Relaxed point defects in Ti3N4Cr2In (P63/mmc)

Each is one defect in a periodic cell, named by the atoms that it adds and removes. Nearby atoms may have rearranged, and its site needn't be the most stable one. Unless it was free, the lattice is the bulk crystal's, which may come from another functional.

One In vacancy (Cr36In17N72Ti54), relaxed in r2SCAN:
179
Lattice="-9.0122 0 0 4.5061 -7.8048 0 0 0 28.0057" pbc="T T T"
Ti -3.004 -5.203 0.002
Ti 0.001 -5.202 0.005
Ti 3.003 -5.202 0.005
Ti -4.506 -2.602 0.003
Ti -1.502 -2.602 0.003
Ti 1.502 -2.603 0.005
Ti -6.008 0 0.002
Ti -3.004 0 0.003
Ti 0 0 0.002
N -4.507 -6.07 1.227
N -1.502 -6.07 1.227
N 1.502 -6.072 1.228
N -6.007 -3.468 1.228
N -3.004 -3.467 1.23
N -0.001 -3.468 1.228
N -7.51 -0.868 1.227
N -4.504 -0.868 1.23
N -1.504 -0.868 1.23
Ti -3.004 -6.938 2.43
Ti 0.002 -6.937 2.433
Ti 3.002 -6.937 2.433
Ti -4.507 -4.335 2.433
Ti -1.501 -4.335 2.433
Ti 1.502 -4.336 2.433
Ti -6.007 -1.736 2.433
Ti -3.004 -1.734 2.445
Ti -0.001 -1.736 2.433
N -3.004 -5.203 3.714
N 0.001 -5.203 3.72
N 3.003 -5.203 3.72
N -4.504 -2.6 3.725
N -1.505 -2.6 3.725
N 1.502 -2.602 3.72
N -6.008 0 3.714
N -3.004 -0.003 3.725
N 0 0 3.714
Cr -4.5 -6.074 4.641
Cr -1.508 -6.074 4.641
Cr -7.51 -0.861 4.641
Cr 1.502 -6.074 4.661
Cr -6.005 -3.467 4.661
Cr -3.004 -3.481 4.662
Cr -0.003 -3.467 4.661
Cr -4.517 -0.861 4.662
Cr -1.491 -0.861 4.662
In -0.096 -6.936 7.002
In 3.1 -6.936 7.002
In -4.46 -4.42 7.002
In -1.548 -4.42 7.002
In 1.502 -4.336 7.001
In -6.058 -1.652 7.002
In -3.004 -1.734 7.002
In 0.05 -1.652 7.002
Cr 1.502 -6.074 9.342
Cr -6.005 -3.467 9.342
Cr -3.004 -3.481 9.341
Cr -0.003 -3.467 9.342
Cr -4.517 -0.861 9.341
Cr -1.491 -0.861 9.341
Cr -4.5 -6.074 9.362
Cr -1.508 -6.074 9.362
Cr -7.51 -0.861 9.362
N -3.004 -5.203 10.289
N 0.001 -5.203 10.283
N 3.003 -5.203 10.283
N -4.504 -2.6 10.278
N -1.505 -2.6 10.278
N 1.502 -2.602 10.283
N -6.008 0 10.289
N -3.004 -0.003 10.278
N 0 0 10.289
Ti -3.004 -6.938 11.573
Ti 0.002 -6.937 11.57
Ti 3.002 -6.937 11.57
Ti -4.507 -4.335 11.57
Ti -1.501 -4.335 11.57
Ti 1.502 -4.336 11.57
Ti -6.007 -1.736 11.57
Ti -3.004 -1.734 11.558
Ti -0.001 -1.736 11.57
N -4.507 -6.07 12.776
N -1.502 -6.07 12.776
N 1.502 -6.072 12.775
N -6.007 -3.468 12.775
N -3.004 -3.467 12.773
N -0.001 -3.468 12.775
N -7.51 -0.868 12.776
N -4.504 -0.868 12.773
N -1.504 -0.868 12.773
Ti -3.004 -5.203 14.001
Ti 0.002 -5.202 13.998
Ti 3.003 -5.202 13.998
Ti -4.506 -2.602 14
Ti -1.502 -2.602 14
Ti 1.502 -2.603 13.998
Ti -6.008 0 14.001
Ti -3.004 0 14
Ti 0 0 14.001
N -3.004 -6.938 15.231
N 0 -6.938 15.231
N 3.004 -6.938 15.231
N -4.506 -4.336 15.231
N -1.502 -4.336 15.231
N 1.502 -4.336 15.231
N -6.008 -1.734 15.231
N -3.004 -1.734 15.23
N 0 -1.734 15.231
Ti -4.506 -6.071 16.435
Ti -1.502 -6.071 16.435
Ti 1.502 -6.071 16.436
Ti -6.008 -3.469 16.436
Ti -3.004 -3.468 16.436
Ti 0 -3.469 16.436
Ti -7.51 -0.867 16.435
Ti -4.506 -0.867 16.436
Ti -1.503 -0.867 16.436
N -3.004 -5.203 17.72
N 0 -5.203 17.72
N 3.004 -5.203 17.72
N -4.506 -2.602 17.72
N -1.502 -2.602 17.72
N 1.502 -2.602 17.72
N -6.008 0 17.72
N -3.004 0 17.72
N 0 0 17.72
Cr -3.004 -6.938 18.659
Cr 0 -6.938 18.659
Cr 3.004 -6.938 18.659
Cr -4.506 -4.336 18.659
Cr -1.502 -4.336 18.659
Cr 1.502 -4.336 18.659
Cr -6.008 -1.734 18.659
Cr -3.004 -1.734 18.659
Cr 0 -1.734 18.659
In -4.506 -6.07 21.004
In -1.502 -6.07 21.004
In 1.502 -6.071 21.004
In -6.008 -3.469 21.004
In -3.004 -3.469 21.004
In 0 -3.469 21.004
In -7.51 -0.867 21.004
In -4.506 -0.867 21.004
In -1.502 -0.867 21.004
Cr -3.004 -6.938 23.349
Cr 0 -6.938 23.35
Cr 3.004 -6.938 23.35
Cr -4.506 -4.336 23.35
Cr -1.502 -4.336 23.35
Cr 1.502 -4.336 23.349
Cr -6.008 -1.734 23.35
Cr -3.004 -1.734 23.349
Cr 0 -1.734 23.35
N -3.004 -5.203 24.289
N 0 -5.203 24.289
N 3.004 -5.203 24.289
N -4.506 -2.602 24.289
N -1.502 -2.602 24.289
N 1.502 -2.602 24.289
N -6.008 0 24.289
N -3.004 0 24.289
N 0 0 24.289
Ti -4.506 -6.071 25.574
Ti -1.502 -6.071 25.574
Ti 1.502 -6.071 25.573
Ti -6.008 -3.469 25.573
Ti -3.004 -3.468 25.573
Ti 0 -3.469 25.573
Ti -7.51 -0.867 25.574
Ti -4.506 -0.867 25.573
Ti -1.502 -0.867 25.573
N -3.004 -6.938 26.777
N 0 -6.938 26.778
N 3.004 -6.938 26.778
N -4.506 -4.336 26.778
N -1.502 -4.336 26.778
N 1.502 -4.336 26.777
N -6.008 -1.734 26.778
N -3.004 -1.734 26.779
N 0 -1.734 26.778
